Relaxed point defects in Hf5ZrN6 (C2/m)

Each is one defect in a periodic cell, named by the atoms that it adds and removes. Nearby atoms may have rearranged, and its site needn't be the most stable one. Unless it was free, the lattice is the bulk crystal's, which may come from another functional.

Ca in place of one N atom (CaHf30N35Zr6), relaxed in r2SCAN:
72
Lattice="0 9.6217 0 8.3328 -4.8108 -0.0039 3.697 0 -10.4764" pbc="T T T"
Hf 6.488 -1.614 -10.457
Hf 6.488 1.618 -10.458
Hf 6.51 4.813 -10.465
Hf 12.009 -4.809 -10.432
N 10.104 -1.55 -9.311
N 10.103 1.554 -9.311
N 7.435 0.002 -9.219
N 4.672 1.665 -9.239
N 7.416 3.163 -9.183
N 4.707 4.813 -9.203
N 7.416 6.463 -9.183
N 4.672 7.961 -9.238
N 10.225 4.813 -9.148
Hf 2.874 2.026 -8.021
Hf 2.873 7.6 -8.02
Hf 8.337 -1.569 -7.853
Zr 11.108 0.002 -7.885
Hf 8.337 1.573 -7.853
Zr 8.272 4.813 -7.908
Zr 5.584 0.002 -7.831
Hf 5.59 3.222 -7.847
Hf 5.59 6.403 -7.848
Ca 2.68 0.002 -6.934
N 9.285 -3.194 -6.533
N 6.527 -1.664 -6.529
N 9.247 0.002 -6.492
N 6.527 1.667 -6.53
N 9.285 3.198 -6.533
N 3.782 3.273 -6.48
N 6.49 4.813 -6.491
N 3.782 6.353 -6.48
Hf 7.386 0.002 -5.262
Hf 1.874 3.192 -5.253
Hf 1.874 6.433 -5.253
Hf 7.422 -3.192 -5.215
Hf 4.651 -1.583 -5.209
Hf 4.651 1.587 -5.208
Hf 7.422 3.196 -5.215
Hf 4.659 4.813 -5.222
Hf 1.781 0.002 -4.824
N 8.345 -1.612 -3.941
N 5.62 0.002 -3.902
N 8.345 1.616 -3.941
N 2.771 1.711 -3.856
N 5.561 3.205 -3.932
N 2.816 4.813 -3.943
N 8.263 4.813 -3.86
N 5.561 6.421 -3.931
N 2.771 7.914 -3.856
Hf 6.486 -1.609 -2.632
Zr 3.71 0.002 -2.634
Hf 0.924 1.599 -2.566
Hf 6.486 1.613 -2.632
Hf 3.727 3.207 -2.617
Zr 0.941 4.813 -2.626
Hf 3.727 6.418 -2.617
Hf 0.924 8.026 -2.566
Zr 6.505 4.813 -2.544
N 7.439 -3.155 -1.276
N 4.645 -1.624 -1.301
N 7.385 0.002 -1.339
N 4.645 1.628 -1.301
N 1.89 3.197 -1.297
N 7.439 3.159 -1.276
N 4.596 4.813 -1.297
N 1.89 6.428 -1.297
N 1.842 0.002 -1.227
Hf 5.57 0.002 -0.053
Hf 0.028 3.247 -0.039
Hf 5.566 3.232 -0.017
Hf 0.028 6.378 -0.038
Hf 5.566 6.393 -0.018

Pd in place of one Hf atom (Hf29N36PdZr6), relaxed in r2SCAN:
72
Lattice="0 9.6217 0 8.3328 -4.8108 -0.0039 3.697 0 -10.4764" pbc="T T T"
Hf 6.474 -1.57 -10.463
Hf 9.282 -3.18 -10.417
Hf 3.707 0.037 -10.435
Hf 3.684 3.216 -10.431
N 4.734 1.683 -9.271
N 10.096 4.705 -9.347
N 10.128 -1.521 -9.241
N 7.423 -0.003 -9.163
N 10.178 1.638 -9.172
N 7.393 3.208 -9.182
N 4.66 4.829 -9.173
N 7.39 6.449 -9.185
N 4.602 7.991 -9.175
Hf 8.394 -1.625 -7.854
Zr 5.529 0.036 -7.87
Pd 2.777 1.05 -7.863
Hf 8.312 1.611 -7.876
Hf 5.491 3.186 -7.862
Zr 2.776 4.756 -7.856
Hf 2.776 8.011 -7.856
Zr 8.357 4.847 -7.846
Hf 5.573 6.422 -7.84
N 6.462 4.808 -6.553
N 6.493 -1.602 -6.533
N 9.226 0.018 -6.542
N 6.495 1.638 -6.531
N 9.283 3.18 -6.541
N 3.757 3.289 -6.474
N 3.707 6.449 -6.543
N 9.152 -3.128 -6.443
N 3.788 -0.103 -6.369
Hf 10.179 -4.773 -5.283
Hf 4.603 1.631 -5.299
Hf 1.868 3.216 -5.28
Hf 7.412 3.241 -5.253
Hf 7.411 -0.002 -5.236
Hf 4.664 4.862 -5.19
Hf 1.854 6.411 -5.231
Hf 7.358 6.41 -5.182
Hf 4.646 7.975 -5.175
N 5.583 0.014 -3.958
N 2.763 1.633 -3.968
N 8.311 1.644 -3.97
N 5.537 3.167 -3.961
N 2.807 4.809 -3.954
N 2.756 8.017 -3.953
N 8.326 -1.619 -3.946
N 8.392 4.82 -3.945
N 5.54 6.47 -3.872
Hf 6.493 -1.597 -2.597
Zr 3.71 0.018 -2.61
Hf 0.928 1.621 -2.618
Hf 6.49 1.604 -2.627
Hf 3.695 3.214 -2.641
Zr 0.928 4.836 -2.618
Zr 6.477 4.828 -2.63
Hf 3.698 6.415 -2.612
Hf 0.928 8.012 -2.618
N 4.647 1.659 -1.367
N 7.425 -3.178 -1.271
N 4.651 -1.643 -1.279
N 1.796 0.009 -1.295
N 7.381 -0.002 -1.286
N 1.862 3.192 -1.293
N 7.433 3.206 -1.287
N 4.606 4.826 -1.281
N 1.877 6.455 -1.269
Hf 2.83 1.598 -0.057
Hf 5.543 3.163 -0.066
Hf 5.524 0.051 -0.049
Hf 2.778 4.808 -0.003
Hf 0.001 6.411 -0.004

Pd in place of one Zr atom (Hf30N36PdZr5), relaxed in r2SCAN:
72
Lattice="0 9.6217 0 8.3328 -4.8108 -0.0039 3.697 0 -10.4764" pbc="T T T"
Hf 6.479 -1.602 -10.464
Hf 9.281 -0.035 -10.426
Hf 3.684 3.223 -10.441
Hf 3.696 6.383 -10.446
N 10.062 1.711 -9.327
N 10.142 -1.707 -9.218
N 7.439 0 -9.18
N 4.614 1.618 -9.179
N 7.388 3.16 -9.183
N 4.752 4.758 -9.248
N 10.224 4.806 -9.167
N 7.378 6.446 -9.175
N 4.606 7.987 -9.177
Hf 8.373 -1.587 -7.863
Hf 8.359 1.57 -7.858
Hf 2.776 1.661 -7.856
Hf 5.512 3.224 -7.854
Zr 8.315 4.799 -7.874
Pd 2.773 5.378 -7.855
Hf 5.526 6.38 -7.859
Hf 2.776 8.049 -7.856
Zr 5.57 -0.012 -7.842
N 9.272 -3.193 -6.537
N 6.497 -1.651 -6.533
N 9.133 -0.053 -6.467
N 3.661 -0.005 -6.549
N 6.507 1.635 -6.541
N 3.744 3.104 -6.498
N 9.279 3.176 -6.539
N 6.446 4.81 -6.536
N 3.824 6.521 -6.39
Hf 10.19 1.572 -5.27
Hf 1.869 3.223 -5.271
Hf 7.406 3.209 -5.252
Hf 4.605 4.776 -5.29
Hf 4.645 -1.542 -5.178
Hf 1.857 -0.004 -5.235
Hf 7.363 0.001 -5.195
Hf 4.645 1.542 -5.198
Hf 7.403 6.404 -5.239
N 8.322 -1.639 -3.953
N 2.753 1.638 -3.955
N 8.336 1.624 -3.955
N 5.539 3.186 -3.96
N 2.804 4.813 -3.966
N 8.362 4.805 -3.962
N 5.542 6.432 -3.955
N 2.751 7.968 -3.959
N 5.599 -0.017 -3.883
Hf 6.491 -1.595 -2.592
Zr 3.7 -0.003 -2.627
Hf 0.928 1.587 -2.618
Hf 6.477 1.586 -2.612
Hf 3.697 3.216 -2.648
Zr 0.928 4.794 -2.618
Zr 6.488 4.808 -2.612
Hf 3.711 6.397 -2.627
Hf 0.928 8.027 -2.618
N 4.59 4.794 -1.357
N 7.435 -3.173 -1.284
N 4.65 -1.625 -1.279
N 1.827 -0.006 -1.278
N 7.385 0.003 -1.273
N 4.646 1.622 -1.285
N 1.867 3.172 -1.286
N 7.437 3.157 -1.281
N 1.852 6.435 -1.284
Hf 5.544 3.269 -0.062
Hf 2.785 1.593 0
Hf 2.825 4.812 -0.044
Hf 8.332 4.807 -0.004
Hf 5.543 6.353 -0.041

Pd in place of one N atom (Hf30N35PdZr6), relaxed in r2SCAN:
72
Lattice="0 9.6217 0 8.3328 -4.8108 -0.0039 3.697 0 -10.4764" pbc="T T T"
Hf 6.462 -1.574 -10.475
Hf 6.465 4.793 -10.475
N 10.13 -1.613 -9.198
N 7.458 -0.006 -9.186
Pd 4.626 1.599 -9.154
N 10.162 1.632 -9.189
N 7.424 3.189 -9.196
N 10.177 4.792 -9.191
N 4.657 4.852 -9.184
N 7.384 6.444 -9.196
N 4.603 7.96 -9.192
Hf 8.33 -1.596 -7.856
Hf 8.306 1.602 -7.857
Zr 2.785 4.791 -7.858
Zr 8.327 4.81 -7.853
Hf 2.783 8.044 -7.86
Hf 10.926 -3.202 -7.753
Hf 5.544 6.415 -7.849
Zr 5.631 -0.143 -7.741
Hf 5.633 3.365 -7.749
N 9.216 -3.182 -6.459
N 6.522 -1.68 -6.472
N 3.652 -0.014 -6.508
N 9.229 0.009 -6.536
N 6.513 1.636 -6.511
N 3.701 3.202 -6.489
N 9.275 3.175 -6.533
N 6.475 4.862 -6.469
N 3.707 6.441 -6.528
Hf 4.628 1.59 -5.281
Hf 10.181 1.593 -5.256
Hf 4.618 -1.596 -5.227
Hf 7.409 0.006 -5.231
Hf 1.844 3.232 -5.218
Hf 7.41 3.214 -5.225
Hf 4.62 4.817 -5.223
Hf 7.402 6.405 -5.208
Hf 1.849 9.611 -5.216
N 5.579 0.001 -3.958
N 2.758 1.634 -3.954
N 8.329 1.627 -3.961
N 5.53 3.177 -3.967
N 8.322 -1.633 -3.934
N 2.806 4.821 -3.942
N 8.369 4.813 -3.935
N 5.523 6.441 -3.936
N 2.759 7.981 -3.946
Hf 6.473 -1.604 -2.634
Zr 3.704 -0.005 -2.638
Hf 0.926 1.595 -2.581
Hf 6.479 1.602 -2.647
Hf 3.707 3.216 -2.641
Hf 9.26 3.202 -2.642
Zr 0.928 4.815 -2.629
Zr 6.475 4.809 -2.626
Hf 3.701 6.413 -2.611
N 7.345 0.042 -1.351
N 4.699 1.63 -1.351
N 7.399 -3.17 -1.321
N 4.641 -1.639 -1.293
N 1.831 -0.026 -1.329
N 7.4 3.123 -1.344
N 1.882 3.199 -1.324
N 4.587 4.821 -1.295
N 1.876 6.444 -1.291
Hf 8.262 -1.463 -0.117
Hf 2.939 1.595 -0.128
Hf 8.247 4.676 -0.134
Hf 5.555 -0.01 -0.007
Hf 5.554 3.224 -0.013
Hf 0.011 6.397 -0.01
Hf 5.579 6.4 -0.004

Rh in place of one Hf atom (Hf29N36RhZr6), relaxed in r2SCAN:
72
Lattice="0 9.6217 0 8.3328 -4.8108 -0.0039 3.697 0 -10.4764" pbc="T T T"
Hf 6.477 -1.569 -10.47
Hf 9.285 -3.174 -10.413
Hf 12.011 -1.596 -10.434
Hf 3.698 0.041 -10.409
N 10.079 4.713 -9.359
N 4.731 1.704 -9.271
N 10.123 -1.506 -9.244
N 7.412 -0.003 -9.16
N 10.172 1.629 -9.179
N 7.388 3.21 -9.183
N 4.656 4.828 -9.174
N 7.392 6.444 -9.185
N 4.607 7.969 -9.181
Hf 8.391 -1.626 -7.855
Zr 5.502 0.037 -7.873
Rh 2.773 0.885 -7.857
Hf 8.302 1.609 -7.883
Hf 5.487 3.185 -7.863
Zr 2.773 4.748 -7.857
Hf 2.773 7.977 -7.857
Zr 8.376 4.848 -7.845
Hf 5.576 6.42 -7.836
N 6.466 4.808 -6.559
N 6.49 -1.6 -6.535
N 9.222 0.017 -6.544
N 6.486 1.633 -6.534
N 9.271 3.158 -6.538
N 3.755 3.305 -6.475
N 3.706 6.44 -6.54
N 9.147 -3.107 -6.448
N 3.8 -0.097 -6.36
Hf 10.181 -4.769 -5.31
Hf 4.594 1.637 -5.305
Hf 1.867 3.215 -5.285
Hf 7.409 -0.003 -5.238
Hf 7.401 3.242 -5.249
Hf 4.663 4.862 -5.187
Hf 1.853 6.407 -5.223
Hf 7.363 6.405 -5.184
Hf 4.638 7.986 -5.18
N 5.584 0.015 -3.956
N 2.758 1.629 -3.972
N 8.305 1.646 -3.971
N 5.534 3.166 -3.959
N 2.803 4.809 -3.953
N 2.751 8.02 -3.952
N 8.319 -1.618 -3.946
N 8.399 4.819 -3.949
N 5.54 6.48 -3.881
Hf 6.487 -1.593 -2.592
Zr 3.707 0.019 -2.61
Hf 0.924 1.622 -2.619
Hf 6.483 1.603 -2.631
Hf 3.695 3.218 -2.65
Zr 0.924 4.839 -2.619
Zr 6.474 4.829 -2.632
Hf 3.698 6.414 -2.611
Hf 0.924 8.014 -2.619
N 4.642 1.669 -1.361
N 7.424 -3.182 -1.27
N 4.647 -1.645 -1.283
N 1.782 0.009 -1.293
N 7.378 -0.002 -1.29
N 1.862 3.193 -1.296
N 7.431 3.209 -1.29
N 4.597 4.826 -1.286
N 1.877 6.457 -1.271
Hf 5.518 0.051 -0.055
Hf 2.818 1.594 -0.058
Hf 5.544 3.176 -0.062
Hf 8.329 1.596 -0.019
Hf 2.773 4.808 -0.004

Rh in place of one Zr atom (Hf30N36RhZr5), relaxed in r2SCAN:
72
Lattice="0 9.6217 0 8.3328 -4.8108 -0.0039 3.697 0 -10.4764" pbc="T T T"
Hf 6.473 1.604 -10.476
Hf 11.987 -1.591 -10.438
Hf 9.275 -0.013 -10.413
Hf 3.681 6.394 -10.427
N 4.779 4.747 -9.343
N 10.102 -1.707 -9.218
N 7.419 0 -9.182
N 4.604 1.631 -9.17
N 10.056 1.679 -9.247
N 7.374 3.161 -9.177
N 10.231 4.796 -9.156
N 7.386 6.452 -9.183
N 4.625 8.019 -9.189
Hf 11.093 -3.16 -7.856
Hf 8.381 -1.565 -7.857
Hf 8.362 1.564 -7.853
Hf 11.103 3.148 -7.863
Zr 8.319 4.794 -7.887
Rh 3.377 5.214 -7.911
Hf 5.601 6.439 -7.856
Zr 5.555 0.007 -7.83
Hf 5.493 3.249 -7.849
N 3.649 -0.007 -6.554
N 9.26 -3.197 -6.534
N 6.494 -1.641 -6.527
N 9.136 -0.023 -6.494
N 6.48 1.655 -6.541
N 3.705 3.058 -6.465
N 9.272 3.181 -6.54
N 6.463 4.816 -6.526
N 3.723 6.566 -6.375
Hf 10.181 -1.574 -5.278
Hf 10.165 1.555 -5.28
Hf 4.582 4.8 -5.322
Hf 4.634 -1.547 -5.185
Hf 1.859 -0.008 -5.232
Hf 7.352 -0.002 -5.201
Hf 4.633 1.551 -5.183
Hf 7.4 3.202 -5.242
Hf 7.401 6.411 -5.23
N 2.739 1.638 -3.957
N 5.526 3.205 -3.974
N 2.805 4.808 -3.964
N 8.349 4.805 -3.966
N 5.533 6.423 -3.964
N 8.313 -1.635 -3.943
N 5.581 -0.016 -3.887
N 8.318 1.629 -3.942
N 2.738 7.974 -3.946
Hf 3.701 3.203 -2.653
Hf 6.474 -1.594 -2.593
Zr 3.692 0.007 -2.61
Zr 9.249 -0.009 -2.629
Hf 0.926 1.58 -2.624
Hf 6.467 1.585 -2.609
Hf 9.252 3.227 -2.618
Zr 6.476 4.805 -2.602
Hf 3.704 6.402 -2.644
N 4.571 4.792 -1.356
N 7.43 -3.164 -1.289
N 4.647 -1.625 -1.279
N 1.815 -0.003 -1.27
N 7.379 0.006 -1.269
N 4.644 1.622 -1.273
N 7.436 3.146 -1.276
N 1.855 3.175 -1.3
N 1.848 6.436 -1.294
Hf 5.548 3.256 -0.051
Hf 2.784 -1.602 -0.008
Hf 2.824 4.809 -0.046
Hf 8.316 4.815 -0.003
Hf 5.535 6.351 -0.042

Rh in place of one N atom (Hf30N35RhZr6), relaxed in r2SCAN:
72
Lattice="0 9.6217 0 8.3328 -4.8108 -0.0039 3.697 0 -10.4764" pbc="T T T"
Hf 6.465 -1.573 -10.474
Hf 6.469 4.796 -10.475
N 10.126 -1.608 -9.196
N 7.469 -0.008 -9.185
N 10.165 1.634 -9.19
N 7.436 3.197 -9.195
N 10.171 4.791 -9.189
N 4.661 4.861 -9.183
N 7.388 6.446 -9.192
N 4.607 7.956 -9.191
Rh 4.634 1.593 -9.149
Hf 8.335 -1.595 -7.852
Hf 8.308 1.604 -7.854
Zr 2.788 4.796 -7.855
Hf 2.787 8.044 -7.858
Hf 10.956 -3.198 -7.765
Zr 5.624 -0.123 -7.752
Hf 5.623 3.348 -7.761
Zr 8.329 4.813 -7.848
Hf 5.545 6.417 -7.845
N 9.228 -3.18 -6.468
N 6.521 -1.668 -6.48
N 3.653 -0.016 -6.501
N 9.232 0.011 -6.534
N 6.522 1.638 -6.501
N 3.701 3.209 -6.482
N 9.277 3.178 -6.533
N 6.474 4.856 -6.477
N 3.711 6.443 -6.525
Hf 4.632 1.592 -5.28
Hf 4.621 -1.595 -5.224
Hf 7.414 0.006 -5.227
Hf 1.847 3.233 -5.216
Hf 7.414 3.219 -5.224
Hf 4.625 4.819 -5.222
Hf 1.853 6.407 -5.25
Hf 7.404 6.407 -5.21
Hf 1.852 9.613 -5.215
N 5.584 0.005 -3.957
N 2.761 1.636 -3.952
N 8.329 1.629 -3.961
N 5.534 3.177 -3.967
N 8.324 -1.633 -3.933
N 2.809 4.822 -3.941
N 8.372 4.816 -3.934
N 5.53 6.444 -3.933
N 2.761 7.984 -3.946
Hf 6.477 -1.599 -2.633
Zr 3.709 -0.005 -2.639
Hf 0.927 1.598 -2.581
Hf 6.484 1.605 -2.645
Hf 3.712 3.219 -2.64
Zr 0.931 4.817 -2.629
Zr 6.478 4.808 -2.627
Hf 3.704 6.415 -2.61
Hf 0.93 8.014 -2.636
N 7.395 -3.169 -1.329
N 4.644 -1.636 -1.291
N 1.839 -0.029 -1.335
N 7.354 0.034 -1.34
N 4.693 1.63 -1.341
N 7.407 3.134 -1.336
N 1.888 3.206 -1.329
N 4.592 4.822 -1.294
N 1.879 6.445 -1.29
Hf 8.279 -1.485 -0.096
Hf 2.918 1.602 -0.114
Hf 8.261 4.697 -0.119
Hf 5.581 -3.219 -0.006
Hf 5.559 -0.006 -0.009
Hf 5.558 3.224 -0.015
Hf 0.016 6.399 -0.012
